Relaxed surfaces of V12Ga4Cu3AlN4 (R3)

Miller indices refer to the conventional cell with roughly a = 9.2 Å, c = 11.2 Å. A slab's termination, or an adsorbate's site, needn't be the most stable one. Unless it was free, the lattice is the bulk crystal's, which may come from another functional.

A (11-20) slab (3 Al, 9 Cu, 12 Ga, 12 N and 36 V atoms), relaxed in PBEsol with the first 29 atoms held:
72
Lattice="6.4748 0 0 -0.0073 9.1542 0 0 0 28.3161" pbc="T T F"
V 5.088 1.504 11.482
V 6.2 5.293 11.496
N 5.622 3.404 11.877
Cu 3.668 6.188 11.86
Ga 1.137 0.638 11.96
Cu 2.773 2.246 12.542
Ga 2.12 4.517 12.505
V 1.327 7.218 12.635
V 3.455 8.728 12.646
V 0.234 2.657 13.417
V 4.579 4.162 13.423
Ga 5.247 6.882 13.475
Cu 5.972 9.136 13.538
Al 4.357 1.585 14.173
Ga 0.439 5.204 14.173
N 2.387 7.961 14.173
V 1.856 0.709 14.564
V 2.951 6.071 14.564
V 2.396 3.406 14.962
N 0.792 2.242 15.307
N 4.018 4.537 15.336
V 0.775 7.609 15.321
V 4.008 8.337 15.309
V 5.648 3.406 15.679
V 6.203 0.716 16.076
V 5.084 6.081 16.062
Cu 3.672 1.611 16.439
Ga 1.133 5.215 16.54
N 5.618 7.981 16.456
Ga 1.171 5.187 7.287
Cu 3.469 1.629 7.42
Ga 1.987 9.012 7.734
Cu 2.733 6.821 7.987
V 1.367 2.82 8.164
V 3.338 4.08 8.159
Ga 5.267 2.306 8.81
Cu 5.984 4.565 8.928
V 0.252 7.139 8.92
V 4.532 8.831 8.952
Ga 0.45 0.582 9.509
Al 4.37 6.198 9.533
N 2.397 3.366 9.698
V 2.958 1.475 10.004
V 1.854 5.284 9.984
V 2.411 7.986 10.371
V 0.749 3.019 10.739
V 4.05 3.765 10.727
N 0.801 6.828 10.749
N 4.015 9.108 10.792
V 5.648 7.979 11.123
Cu 2.786 6.836 17.139
Ga 2.068 9.103 17.12
V 1.34 2.641 17.216
V 3.449 4.145 17.223
Ga 5.315 2.264 18.003
V 0.224 7.244 18.035
V 4.581 8.738 18.041
Cu 5.93 4.574 18.056
N 2.39 3.384 18.776
Al 4.29 6.138 18.884
Ga 0.559 0.648 19.086
V 3.01 1.496 19.066
V 1.803 5.289 19.083
V 2.41 7.973 19.526
V 0.724 3.122 19.825
V 4.043 3.703 19.824
N 0.862 6.802 19.98
N 3.934 9.135 20.013
V 5.614 7.962 20.083
V 5.039 1.591 20.446
V 6.224 5.22 20.455
N 5.62 3.415 20.941

A (11-20) slab (3 Al, 9 Cu, 12 Ga, 12 N and 36 V atoms), relaxed in PBEsol with the first 24 atoms held:
72
Lattice="6.4748 0 0 -0.0073 9.1542 0 0 0 27.5282" pbc="T T F"
Ga 5.251 2.305 11.918
V 0.231 7.234 11.86
V 4.575 8.739 11.866
Cu 5.975 4.558 11.98
Ga 0.443 0.627 12.616
N 2.391 3.384 12.616
Al 4.353 6.162 12.616
V 2.954 1.494 13.006
V 1.852 5.286 13.007
V 2.393 7.983 13.405
N 0.788 6.819 13.749
V 0.778 3.031 13.763
V 4.012 3.76 13.752
N 4.015 9.114 13.779
V 5.645 7.983 14.122
V 5.088 1.504 14.504
V 6.2 5.293 14.518
N 5.622 3.404 14.899
Cu 3.668 6.188 14.882
Ga 1.137 0.638 14.982
Ga 2.12 4.517 15.527
Cu 2.773 2.246 15.565
V 1.327 7.218 15.657
V 3.455 8.728 15.669
Ga 5.242 6.811 7.286
Cu 5.986 0.027 7.454
V 0.151 2.548 7.47
V 4.691 4.278 7.483
Ga 0.656 5.114 7.689
Al 4.2 1.679 7.785
N 2.383 7.995 8.297
V 1.839 0.697 8.53
V 2.977 6.122 8.536
V 2.398 3.422 8.807
V 0.697 7.587 9.089
V 4.095 8.359 9.082
N 0.787 2.267 9.224
N 4.011 4.547 9.24
V 5.633 3.41 9.587
V 6.225 0.704 9.948
V 5.062 6.097 9.942
Cu 3.701 1.605 10.24
Ga 1.089 5.229 10.309
N 5.621 7.982 10.321
Cu 2.75 6.816 11.019
Ga 2.134 9.092 10.968
V 1.344 2.633 11.076
V 3.443 4.16 11.084
V 0.227 2.658 16.443
V 4.597 4.172 16.448
Ga 5.265 6.872 16.48
Cu 5.962 9.126 16.535
Al 4.342 1.568 17.224
N 2.388 7.965 17.198
Ga 0.489 5.219 17.306
V 2.99 6.092 17.543
V 1.816 0.688 17.581
V 2.375 3.411 17.938
N 0.778 2.24 18.292
N 4.01 4.524 18.306
V 0.856 7.595 18.447
V 3.932 8.347 18.433
V 5.657 3.404 18.722
V 6.216 0.684 19.027
V 5.069 6.091 18.996
N 5.62 7.967 19.234
Cu 3.805 1.702 19.538
Ga 0.914 5.093 19.927
V 1.469 2.54 20.049
Cu 2.71 6.761 20.043
V 3.363 4.248 20.052
Ga 2.105 0.029 20.194

A (01-12) slab (3 Al, 9 Cu, 12 Ga, 12 N and 36 V atoms), relaxed in PBEsol with the first 29 atoms held:
72
Lattice="6.4748 0 0 0 9.1594 0 0 0 28.3114" pbc="T T F"
V 4.575 0.75 11.502
V 3.455 6.107 11.49
Ga 2.117 1.669 11.857
Cu 5.972 5.215 11.898
N 4.015 7.996 11.877
Ga 0.436 0 12.544
V 6.196 2.677 12.633
V 1.848 4.189 12.626
Ga 1.129 6.793 12.555
V 5.08 7.271 13.421
V 2.947 8.769 13.411
Cu 3.665 2.313 13.528
Al 4.35 4.58 13.502
Ga 5.244 0.698 14.222
N 0.785 3.446 14.159
Cu 2.766 6.211 14.163
V 1.324 1.538 14.558
V 0.227 5.336 14.574
V 0.771 8.012 14.949
N 2.383 0 15.301
V 5.641 3.074 15.323
V 2.389 3.791 15.323
N 5.615 6.876 15.321
V 4.005 8.023 15.677
V 3.452 1.527 16.068
V 4.571 5.33 16.079
Ga 2.113 6.248 16.434
Cu 5.968 0.635 16.476
N 4.011 3.417 16.454
Ga 2.02 6.26 7.271
Cu 6.15 0.631 7.403
Ga 0.361 4.519 7.797
Ga 1.319 2.262 7.885
V 6.285 7.333 8.14
V 1.757 8.612 8.157
Al 4.328 9.158 8.817
V 5.129 2.609 8.932
V 2.934 4.297 8.921
Cu 3.665 6.863 8.922
Cu 2.796 1.655 9.579
Ga 5.28 5.227 9.585
N 0.772 8.024 9.691
V 0.226 0.78 9.989
V 1.317 6.098 9.987
V 0.78 3.435 10.36
N 2.386 4.571 10.746
V 5.595 7.638 10.73
V 2.431 8.38 10.737
N 5.631 2.305 10.765
V 4.026 3.449 11.113
Ga 0.4 4.578 17.141
Ga 1.157 2.216 17.153
V 6.201 7.265 17.218
V 1.832 8.759 17.204
Al 4.302 0.023 18.029
V 5.07 2.687 18.035
V 2.951 4.197 18.028
Cu 3.719 6.858 18.053
N 0.786 8.024 18.778
Cu 2.68 1.618 18.948
Ga 5.338 5.292 19.021
V 0.192 0.763 19.088
V 1.369 6.116 19.071
V 0.77 3.42 19.512
V 5.585 7.749 19.835
V 2.445 8.316 19.815
N 5.697 2.265 19.998
N 2.306 4.584 19.976
V 3.987 3.406 20.068
V 3.397 6.202 20.446
V 4.593 0.675 20.455
N 4 8.001 20.952

A (02-21) slab (3 Al, 9 Cu, 12 Ga, 12 N and 36 V atoms), relaxed in PBEsol with the first 24 atoms held:
72
Lattice="9.1542 0 0 -4.5719 7.9308 0 0 0 25.1483" pbc="T T F"
V 6.069 0.457 11.019
V 3.404 1.142 11.023
V -0.414 6.402 11.027
Ga 2.306 5.884 11.457
Al -2.991 7.017 11.51
Ga 5.214 3.083 11.582
Cu 4.559 5.327 11.927
V 8.334 0.023 12.239
V 2.64 3.313 12.246
N 4.534 0.033 12.265
V -1.921 4.66 12.252
Ga -0.062 2.591 12.597
Cu 1.608 0.954 12.965
Cu 6.821 2.082 13.003
Ga 0.627 4.927 12.988
V 4.148 1.581 13.485
V -1.17 6.831 13.486
V 1.505 7.511 13.474
N 3.382 3.335 14.114
V 5.284 4 14.124
N -2.336 5.296 14.116
V 3.031 5.314 14.12
V 5.293 6.609 14.129
N 3.405 7.302 14.105
V 4.279 3.918 7.435
V 3.494 6.278 7.441
Ga 6.903 3.304 7.531
V -3.182 5.79 7.481
Al 1.62 4.339 7.627
Ga 0.605 0.394 7.67
Cu -0.031 2.665 8.16
V 7.338 0.697 8.579
V 2.567 2.075 8.596
V -0.853 5.193 8.601
N 4.558 5.319 8.713
Ga -0.059 7.825 8.689
Ga 5.207 2.22 9.151
Cu 1.597 6.242 9.175
Cu -2.305 7.406 9.241
V 3.4 4.157 9.793
V 6.11 4.866 9.802
V 4.143 6.889 9.792
V 0.706 1.347 10.344
N 7.953 0.705 10.401
N 2.236 2.638 10.409
V 7.6 2.673 10.352
V 0.733 3.964 10.35
N -1.151 4.647 10.409
V -0.417 1.108 14.775
V 1.497 3.092 14.758
V -1.174 3.793 14.773
Ga 2.235 0.539 15.206
Al 6.134 1.756 15.227
Ga 0.676 5.744 15.294
Cu 4.537 0.051 15.581
N -0.031 2.679 15.967
V 3.713 2.724 16.01
V -1.99 5.897 16.023
V 2.742 7.297 16.023
Ga 4.513 5.252 16.431
Cu 6.231 3.566 16.778
Cu 2.187 4.696 16.809
Ga -3.965 7.607 17.039
V 7.914 1.6 17.116
V 1.499 2.163 17.132
V -0.377 4.253 17.136
N 6.689 0.186 17.725
V 5.162 1.37 17.722
N -0.979 6.004 17.733
V 0.8 6.76 17.716
V -1.452 7.856 17.68
N 3.326 1.845 17.751

A (0001) slab (3 Al, 9 Cu, 12 Ga, 12 N and 36 V atoms), relaxed in PBEsol with the first 24 atoms held:
72
Lattice="9.1594 0 0 4.5797 7.9323 0 0 0 25.1484" pbc="T T F"
V 10.307 4.175 11.016
V 7.621 4.851 11.016
V 9.55 6.839 11.016
Cu 8.524 2.25 11.526
Cu 12.108 6.257 11.526
Cu 6.846 7.358 11.526
Al 0 0 11.899
N 9.159 5.288 12.234
V 6.468 0.643 12.255
V 1.903 2.009 12.255
V 5.368 5.28 12.255
Ga 4.58 2.644 12.595
Ga 3.882 0.314 13.004
Ga 6.946 3.204 13.004
Ga 2.911 4.414 13.004
V 9.55 3.751 13.477
V 7.632 5.718 13.477
V 10.295 6.396 13.477
V 1.506 0.004 14.132
V 8.403 1.302 14.132
N 10.293 1.997 14.116
N 5.743 5.952 14.116
V 3.83 6.626 14.132
N 11.443 7.915 14.116
V 9.389 1.413 7.433
V 5.689 7.027 7.433
V 12.4 7.424 7.433
Cu 2.838 0.972 7.801
Cu 6.899 1.971 7.801
Cu 4.003 4.989 7.801
Al 4.58 2.644 7.928
Ga 9.159 5.288 8.436
V 5.412 0.111 8.577
V 1.97 3.19 8.577
V 6.357 4.631 8.577
N 0 0 8.704
Ga 8.489 3.053 9.25
Ga 11.43 5.825 9.25
Ga 7.559 6.986 9.25
V 7.589 0.404 9.801
V 1.135 1.158 9.801
V 5.015 6.371 9.801
N 5.715 0.669 10.405
V 3.829 1.345 10.35
N 2.301 2.649 10.405
V 6.08 2.643 10.35
V 3.83 3.944 10.35
N 5.723 4.615 10.405
V 5.73 1.533 14.76
V 3.043 2.203 14.76
V 4.966 4.196 14.76
Cu 7.547 3.554 15.255
Cu 11.468 4.759 15.255
Cu 8.464 7.552 15.255
Al 9.159 5.288 15.546
N 4.58 2.644 15.952
V 9.978 2.587 16.024
V 6.411 5.93 16.024
V 11.089 7.348 16.024
Ga 0 0 16.386
Ga 2.361 0.586 16.918
Ga 7.471 1.752 16.918
Ga 3.906 5.594 16.918
V 4.918 1.057 17.117
V 3.036 3.144 17.117
V 5.785 3.731 17.117
N 10.379 3.49 17.749
V 8.532 3.981 17.706
N 6.992 5.131 17.749
V 10.605 5.398 17.706
V 8.341 6.485 17.706
N 10.107 7.243 17.749

A (10-10) slab (4 Al, 12 Cu, 16 Ga, 16 N and 48 V atoms), relaxed in PBEsol with the first 38 atoms held:
96
Lattice="9.1594 0 0 0 11.2084 0 0 0 24.8313" pbc="T T F"
V 4.97 0.811 10.506
V 1.148 4.547 10.486
Ga 2.911 2.559 10.725
Cu 2.266 0.301 11.025
N 5.713 5.184 10.953
V 6.482 7.044 10.964
V 7.621 4.547 11.162
Cu 3.944 7.774 11.205
N 0 3.329 11.599
V 5.368 3.308 11.591
Ga 0 6.705 11.599
V 1.506 8.904 11.603
N 6.863 8.92 11.582
Al 0 11.136 11.599
Ga 3.882 10.032 11.914
V 7.632 2.087 12.029
Ga 2.367 6.296 12.16
V 6.468 10.78 12.243
N 5.743 1.448 12.263
Cu 2.949 4.037 12.568
V 1.136 2.087 12.707
V 4.971 5.823 12.706
V 3.83 1.431 12.937
V 8.403 8.904 12.902
V 0.391 4.547 13.15
V 5.727 8.283 13.13
Ga 7.491 6.296 13.369
N 1.134 8.92 13.597
V 1.903 10.78 13.609
Cu 6.846 4.037 13.669
Cu 8.524 0.301 13.849
V 3.042 8.283 13.806
N 2.283 1.448 14.227
V 6.086 1.431 14.247
Al 4.58 3.664 14.243
V 0.789 7.044 14.235
N 4.58 7.066 14.243
Ga 4.58 10.441 14.243
Cu 2.857 7.809 7.344
V 5.01 9.66 7.542
V 1.165 5.746 7.612
V 3.628 5.334 7.728
Ga 7.692 10.184 7.749
V 8.592 1.546 7.842
V 5.736 0.602 8.035
V 0.488 8.317 7.962
N 1.23 1.395 8.199
Cu 6.919 7.95 8.313
V 1.868 3.317 8.388
Ga 4.48 2.954 8.504
Cu 8.552 4.01 8.521
V 2.998 0.822 8.62
Al 4.663 7.407 8.893
V 5.982 5.091 9.033
N 2.286 5.182 9.049
V 0.788 10.784 8.977
N 4.493 10.789 9.01
Ga 8.378 6.308 9.161
V 3.038 9.549 9.384
Ga 6.845 2.577 9.454
V 1.863 7.053 9.649
N 1.169 8.932 9.648
Cu 7.54 0.287 9.9
V 5.737 9.579 10.044
V 0.396 2.067 10.051
V 3.828 5.184 10.28
V 8.405 8.909 10.287
Ga 8.465 2.581 14.615
V 3.046 5.841 14.667
Ga 6.972 10.007 14.726
V 1.861 3.311 14.84
N 1.125 5.172 14.876
Cu 7.598 7.759 15.187
V 5.688 5.824 15.299
V 0.522 9.534 15.395
V 3.846 1.434 15.593
V 8.384 5.169 15.693
V 1.131 0.82 15.753
V 4.924 8.245 15.841
V 6.417 3.287 16.218
Ga 2.964 10.136 16.204
N 5.735 1.417 16.348
Cu 2.296 7.797 16.292
V 7.635 0.822 16.399
Cu 3.869 4.053 16.453
V 1.528 5.175 16.727
V 5.527 10.712 16.692
N 9.06 10.816 16.718
N 6.735 5.079 16.792
Al 0.031 7.376 17
Ga 8.993 3.004 17.096
V 7.702 9.544 17.16
Ga 3.871 6.293 17.284
V 6.548 6.919 17.301
Ga 2.264 2.611 17.377
N 5.965 8.868 17.355

A (3-2-12) slab (4 Al, 12 Cu, 16 Ga, 16 N and 48 V atoms), relaxed in PBEsol with the first 38 atoms held:
96
Lattice="9.1542 0 0 0.0052 11.2169 0 0 0 24.7939" pbc="T T F"
V 7.984 1.705 10.469
V 2.645 9.191 10.473
Ga 0.632 10.961 10.635
N 3.405 2.355 10.896
V 4.163 4.22 10.938
Ga 9.098 8.628 11.044
V 5.293 1.71 11.15
Al 1.586 4.961 11.188
Ga 6.883 3.875 11.515
V 3.031 0.486 11.572
N 6.819 0.467 11.575
N 4.539 6.105 11.584
V 8.339 6.087 11.563
Cu 6.826 8.283 11.597
Cu 1.614 7.207 11.937
V 5.289 10.465 12.014
Cu 9.136 3.507 12.145
V 4.153 7.971 12.218
N 3.387 9.835 12.227
Ga 0.637 1.276 12.567
V 2.656 2.986 12.673
V 7.986 10.476 12.687
V 6.083 6.082 12.874
V 1.497 9.83 12.911
V 7.217 1.714 13.117
V 3.407 5.445 13.113
Ga 5.204 3.484 13.278
N 7.982 6.095 13.54
V 8.74 7.96 13.581
Ga 4.515 1.151 13.687
V 0.716 5.45 13.793
Al 6.163 8.701 13.831
Cu 2.244 0.806 14.241
N 2.241 4.207 14.219
V 7.608 4.226 14.216
Ga 2.306 7.615 14.159
V 3.762 9.827 14.207
N 9.116 9.845 14.228
Ga 0.608 5.009 7.216
V 2.688 6.785 7.524
V 8.064 3.018 7.58
Ga 5.363 7.321 7.638
V 1.353 2.5 7.74
V 6.267 9.875 7.823
V 7.333 5.505 7.932
V 3.422 8.97 8.019
N 8.079 9.775 8.151
Ga 4.574 4.94 8.256
V 8.703 0.482 8.362
Al 6.148 1.235 8.401
Ga 2.246 0.114 8.509
V 0.684 9.203 8.615
Cu 2.308 4.546 8.926
V 3.66 2.271 9.004
N 9.126 2.352 9.03
N 2.172 7.922 8.981
V 7.597 7.97 8.961
Cu 6.145 3.48 9.245
V 0.689 6.701 9.341
Cu 4.516 10.988 9.436
V 8.731 4.238 9.595
N 7.954 6.102 9.623
Ga 5.218 8.699 9.896
V 3.42 6.729 10.035
V 7.233 10.46 10.005
V 1.501 2.344 10.267
V 6.056 6.08 10.272
Cu 6.189 10.969 14.586
V 0.69 3.02 14.668
Cu 4.575 7.234 14.705
N 7.921 2.341 14.836
V 8.702 0.49 14.872
Ga 5.253 5.028 15.152
V 3.384 2.998 15.272
V 7.347 6.723 15.344
V 1.579 9.841 15.541
V 6.028 2.356 15.638
V 7.941 9.198 15.705
V 2.611 5.437 15.813
V 4.124 0.464 16.192
Ga 0.675 7.408 16.163
N 3.454 9.778 16.278
Ga 9.055 5.015 16.422
V 5.337 9.193 16.376
Al 1.567 1.215 16.526
V 8.328 2.398 16.682
V 3.218 7.864 16.678
N 6.748 7.975 16.73
N 4.419 2.238 16.821
Ga 6.689 0.159 16.918
Cu 6.79 4.482 16.854
Cu 1.581 3.504 17.112
V 5.392 6.722 17.154
V 4.254 4.082 17.258
N 3.641 6.039 17.345
Cu 9.024 10.95 17.261

A (12-32) slab (4 Al, 12 Cu, 16 Ga, 16 N and 48 V atoms), relaxed in PBEsol with the first 40 atoms held:
96
Lattice="9.1542 0 0 -0.0052 11.2169 0 0 0 25.1685" pbc="T T F"
V 2.635 3.251 10.61
N 3.376 5.119 10.588
Ga 6.873 9.939 10.682
Ga 5.209 2.587 10.84
V 1.487 5.763 10.821
N 9.106 7.009 11.247
Cu 9.126 10.41 11.239
N 2.236 1.382 11.271
V 7.603 1.386 11.252
Ga 9.087 3.601 11.331
V 3.751 6.983 11.257
Ga 5.199 0.254 11.639
V 1.495 8.217 11.699
Cu 6.816 4.008 11.841
N 3.395 8.849 11.909
V 2.646 10.734 11.907
Al 6.153 6.253 12.192
V 4.143 4.489 12.342
V 7.974 8.229 12.379
V 0.702 1.389 12.567
V 5.283 8.872 12.601
V 3.399 2.027 12.781
V 8.73 5.77 12.808
Cu 1.603 3.969 12.969
N 7.954 1.379 13.231
Ga 2.296 6.2 13.326
V 7.207 10.728 13.254
V 6.064 2.023 13.465
Ga 0.626 10.064 13.483
V 8.328 3.243 13.9
N 4.529 3.269 13.89
Cu 4.549 6.67 13.883
V 3.02 8.863 13.896
N 6.808 8.859 13.915
Ga 4.505 11.078 13.975
V 6.072 4.477 14.343
Ga 0.616 7.731 14.283
Cu 2.239 0.268 14.485
N 7.972 5.109 14.552
V 7.223 6.994 14.55
V 0.474 8.796 7.537
Cu 1.43 0.132 7.653
V 8.766 1.862 7.723
V 3.399 9.685 7.833
Ga 2.331 2.425 7.899
N 7.819 8.88 7.857
Ga 0.635 6.319 8.072
V 7.202 6.888 8.17
V 6.077 9.462 8.326
Ga 4.563 7.341 8.429
N 4.619 10.815 8.529
Cu 4.571 2.952 8.596
V 2.986 5.144 8.742
N 6.916 5.084 8.687
V 8.297 10.697 8.654
Ga 0.617 3.976 8.872
V 6.05 0.711 9.128
Cu 2.27 7.733 9.139
V 7.256 3.327 9.25
N 7.913 1.37 9.299
Al 1.561 9.988 9.582
V 3.405 0.729 9.702
V 8.687 8.223 9.692
V 5.272 5.165 9.788
V 0.684 1.419 9.95
V 4.168 9.492 10.146
V 7.99 5.769 10.222
Cu 6.121 7.698 10.319
Al 1.548 2.525 14.821
V 8.729 0.757 14.991
V 3.414 4.486 14.968
V 5.244 8.852 15.231
V 0.7 5.123 15.371
V 4.128 2.036 15.459
V 7.968 9.542 15.495
Cu 6.176 0.234 15.589
V 2.647 6.918 15.89
N 3.308 8.863 15.851
Ga 6.851 2.528 16.038
V 1.446 9.53 16.039
Ga 5.188 6.263 16.203
V 7.595 5.15 16.412
N 2.343 5.173 16.522
V 3.702 10.752 16.496
Cu 0.003 2.896 16.616
N 0.044 10.713 16.596
V 1.533 0.786 16.835
Ga 0.004 7.316 16.76
V 2.611 3.356 16.997
Cu 6.786 7.788 17.083
Ga 5.144 3.996 17.212
N 3.285 1.361 17.28
V 7.989 0.612 17.35
V 4.155 8.329 17.428
Al 6.038 10.116 17.632
V 5.085 1.449 17.656

A (3-1-21) slab (4 Al, 12 Cu, 16 Ga, 16 N and 48 V atoms), relaxed in PBEsol with the first 36 atoms held:
96
Lattice="6.4748 0 0 0.011 14.4749 0 0 0 26.534" pbc="T T F"
V 1.335 3.772 11.079
V 3.463 2.337 11.546
Cu 3.676 4.994 11.489
V 6.207 5.959 11.551
V 0.786 8.343 11.551
V 4.019 7.656 11.793
V 2.962 10.041 11.783
V 0.245 13.643 11.791
Ga 0.45 10.987 11.879
V 4.59 12.213 12.261
Ga 1.137 1.544 12.534
Cu 2.784 14.309 12.491
V 5.652 3.532 12.778
N 0.796 4.754 12.763
N 2.398 8.372 12.751
V 1.859 6.444 12.982
Ga 5.258 9.616 13.073
Ga 2.131 12.167 13.245
V 5.088 0.873 13.262
N 4.022 2.568 13.461
V 2.4 3.759 13.459
N 5.633 13.421 13.488
Al 4.361 5.737 13.63
Cu 5.983 7.459 13.726
V 1.338 9.563 13.976
V 3.466 8.128 14.443
Cu 3.679 10.785 14.385
V 6.211 11.75 14.447
V 0.789 14.134 14.448
V 2.954 1.357 14.679
V 0.238 4.959 14.687
V 4.023 13.447 14.689
Ga 0.443 2.303 14.776
V 4.582 3.529 15.157
Cu 2.777 5.625 15.387
Ga 1.14 7.335 15.43
Ga 5.231 12.554 7.316
Al 4.457 8.572 7.825
N 5.701 1.681 7.932
Cu 5.938 10.397 7.954
V 1.28 12.567 8.278
Ga 0.472 5.188 8.63
Cu 3.56 13.684 8.576
V 0.67 2.522 8.679
V 6.141 0.056 8.767
V 3.492 10.998 8.751
V 4.106 1.899 8.862
V 0.187 7.737 9.004
V 2.912 4.126 9.081
V 4.641 6.547 9.434
Ga 1.168 10.217 9.534
Cu 2.799 8.517 9.582
N 2.361 2.501 9.796
V 5.689 12.186 9.917
N 0.822 13.42 9.922
V 1.826 0.664 10.041
Ga 5.289 3.925 10.094
Ga 2.109 6.338 10.281
V 5.101 9.55 10.361
N 4.039 11.262 10.587
V 2.396 12.433 10.596
N 5.645 7.64 10.656
Al 4.344 14.429 10.711
Cu 5.955 1.718 10.857
V 5.62 9.303 15.671
N 0.792 10.504 15.65
N 2.37 14.162 15.661
V 1.834 12.225 15.878
Ga 5.22 0.963 15.979
Ga 2.179 3.445 16.099
V 5.082 6.65 16.196
V 2.42 9.537 16.312
N 5.664 4.744 16.405
N 4.007 8.305 16.369
Al 4.353 11.517 16.554
Cu 6.002 13.277 16.628
V 1.344 0.916 16.898
V 6.265 3.058 17.305
V 0.842 5.416 17.312
V 3.472 13.925 17.31
Cu 3.767 2.19 17.481
V 4.033 4.779 17.53
V 0.193 10.781 17.485
V 2.872 7.097 17.563
Ga 0.307 8 17.846
V 4.516 9.302 17.963
Cu 2.721 11.425 18.262
N 2.467 5.381 18.443
V 5.771 0.672 18.49
V 1.863 3.523 18.578
Ga 1.008 13.092 18.564
N 0.765 1.919 18.657
V 4.925 12.616 18.925
V 2.414 0.744 19.046
Ga 2.135 9.26 18.98
N 4.162 14.263 19.195

A (21-31) slab (4 Al, 12 Cu, 16 Ga, 16 N and 48 V atoms), relaxed in PBEsol with the first 34 atoms held:
96
Lattice="6.4748 0 0 -0.011 14.4749 0 0 0 25.9175" pbc="T T F"
V 0.227 9.994 10.908
Al 4.35 8.738 11.286
V 0.775 5.406 11.385
V 1.848 7.784 11.38
V 4.571 11.42 11.39
V 1.331 0.094 11.61
V 5.084 3.723 11.604
V 4.008 6.1 11.604
Ga 1.133 2.749 11.784
V 3.459 1.522 12.098
Ga 5.24 13.985 12.3
Ga 0.432 12.172 12.431
N 5.618 5.4 12.58
N 0.785 9.003 12.57
V 2.389 10.216 12.611
Cu 2.77 4.091 12.845
V 6.196 7.312 12.816
Cu 5.975 1.627 13.073
V 2.943 12.871 13.076
N 2.391 0.312 13.304
V 5.641 9.99 13.291
N 4.011 11.171 13.324
Cu 3.665 8.047 13.445
Ga 2.117 6.257 13.528
V 0.231 4.203 13.805
Al 4.353 2.947 14.183
V 1.852 1.993 14.276
V 4.575 5.629 14.287
V 0.767 14.09 14.281
V 4.012 0.309 14.5
V 1.324 8.778 14.506
V 5.077 12.407 14.5
Ga 1.126 11.433 14.68
V 3.452 10.206 14.994
Cu 6.003 13.264 7.407
N 4.142 8.493 7.48
V 2.991 9.981 7.536
Ga 2.232 3.015 7.553
V 5.297 7.138 7.612
N 2.361 11.806 7.676
Cu 3.506 5.103 7.778
V 0.265 1.215 8.081
Al 4.247 0.219 8.194
Ga 0.998 8.56 8.537
V 0.732 11.202 8.519
V 1.847 13.506 8.538
V 4.68 2.787 8.658
V 4.037 11.914 8.68
V 5.066 9.562 8.832
V 1.342 5.977 8.859
V 3.399 7.398 9.079
Ga 0.554 3.476 9.407
Ga 5.283 5.285 9.387
N 0.813 0.321 9.697
V 2.446 1.516 9.722
N 5.61 11.233 9.705
V 6.217 13.1 9.933
Cu 2.685 9.831 9.98
V 2.955 4.169 10.191
Cu 5.991 7.441 10.159
V 5.658 1.292 10.404
N 2.427 6.112 10.411
N 4.027 2.484 10.459
Cu 3.699 13.853 10.495
Ga 2.137 12.046 10.653
Ga 5.272 8.195 15.173
N 0.801 3.223 15.445
Ga 0.485 6.35 15.42
V 2.407 4.435 15.495
N 5.651 14.085 15.466
V 6.204 1.541 15.702
Cu 2.761 12.774 15.753
V 2.992 7.093 15.944
Cu 5.899 10.362 15.944
V 5.696 4.194 16.224
N 4.043 5.373 16.203
N 2.385 8.961 16.184
Cu 3.698 2.239 16.347
Ga 2.073 0.475 16.482
V 0.173 12.84 16.819
V 4.562 14.27 17.018
V 1.831 10.628 17.075
V 0.804 8.271 17.196
V 1.406 2.921 17.262
V 5.088 6.686 17.327
Al 4.255 11.658 17.341
V 3.963 8.987 17.389
V 3.409 4.474 17.783
Ga 0.943 5.424 17.867
Ga 5.246 2.5 18.142
N 5.608 8.389 18.2
V 2.088 13.084 18.317
Ga 0.292 0.547 18.355
V 6.258 10.207 18.375
N 0.919 11.724 18.4
Cu 2.737 6.92 18.451

A (2-1-13) slab (4 Al, 12 Cu, 16 Ga, 16 N and 48 V atoms), relaxed in PBEsol with the first 35 atoms held:
96
Lattice="6.4748 0 0 -0.0037 14.4815 0 0 0 26.1585" pbc="T T F"
Ga 5.244 12.974 11.104
V 2.393 1.775 11.17
V 5.08 10.267 11.161
V 1.324 13.877 11.157
V 5.645 1.094 11.397
V 4.575 3.474 11.401
Ga 2.117 4.457 11.448
V 1.848 7.091 11.38
V 6.196 5.659 11.865
Al 4.35 7.739 12.088
Cu 2.766 9.496 12.2
N 2.383 12.653 12.347
N 4.015 1.777 12.362
V 0.771 11.453 12.376
Ga 0.436 3.092 12.627
V 3.452 14.344 12.592
Cu 3.665 5.597 12.83
V 0.227 8.795 12.866
N 0.785 6.871 13.07
N 5.615 10.493 13.089
V 4.005 11.694 13.063
Cu 5.968 13.627 13.261
Ga 1.129 0.85 13.385
V 2.947 2.995 13.573
Ga 5.244 4.284 13.999
V 5.08 1.577 14.056
V 1.324 5.187 14.052
V 2.389 7.566 14.065
V 5.641 6.886 14.292
V 4.571 9.265 14.296
Ga 2.113 10.249 14.343
V 1.845 12.883 14.275
V 6.192 11.451 14.76
Al 4.346 13.531 14.983
Cu 2.766 0.806 15.095
Ga 1.203 4.057 7.479
N 0.87 9.586 7.534
Cu 6.203 2.177 7.581
V 3.003 5.96 7.893
Ga 5.31 7.089 8.102
V 2.309 10.453 8.287
Ga 2.184 13.185 8.268
V 5.007 4.484 8.409
V 1.312 7.996 8.423
V 5.734 9.791 8.451
V 1.816 1.216 8.614
V 4.521 12.048 8.712
Al 4.342 1.935 9.107
V 6.238 14.465 9.052
Cu 2.745 3.693 9.289
N 3.998 10.38 9.399
V 0.729 5.646 9.488
N 2.411 6.795 9.507
V 3.444 8.551 9.647
Ga 0.45 11.889 9.586
V 0.242 3.012 9.949
Cu 3.66 14.267 9.894
N 0.793 1.101 10.235
N 5.628 4.69 10.231
V 4.033 5.896 10.205
Cu 5.96 7.842 10.347
Ga 1.108 9.589 10.512
V 2.932 11.679 10.648
V 0.762 2.752 15.239
N 2.385 3.942 15.226
N 3.997 7.572 15.273
V 3.454 5.642 15.486
Ga 0.407 8.912 15.522
Cu 3.726 11.34 15.689
V 0.213 0.111 15.759
N 5.607 1.804 15.973
V 3.986 2.991 15.987
N 0.798 12.674 15.97
Cu 5.945 4.924 16.188
Ga 1.122 6.656 16.232
V 2.981 8.832 16.498
V 5.105 7.376 16.93
V 1.407 10.976 16.892
V 2.353 13.379 17.01
V 4.567 0.504 17.139
V 1.79 4.234 17.062
Ga 5.368 10.168 17.107
V 5.706 12.734 17.192
Ga 2.077 1.576 17.334
V 6.216 2.708 17.583
Al 4.347 4.861 17.976
Cu 2.663 6.605 18.034
N 4.002 13.227 17.989
V 0.889 8.581 18.07
N 2.354 9.804 18.239
V 3.445 11.406 18.176
Ga 0.316 0.233 18.464
Cu 3.857 2.608 18.54
V 0.133 6.103 18.532
V 4.022 8.616 18.67
N 5.764 7.701 18.845
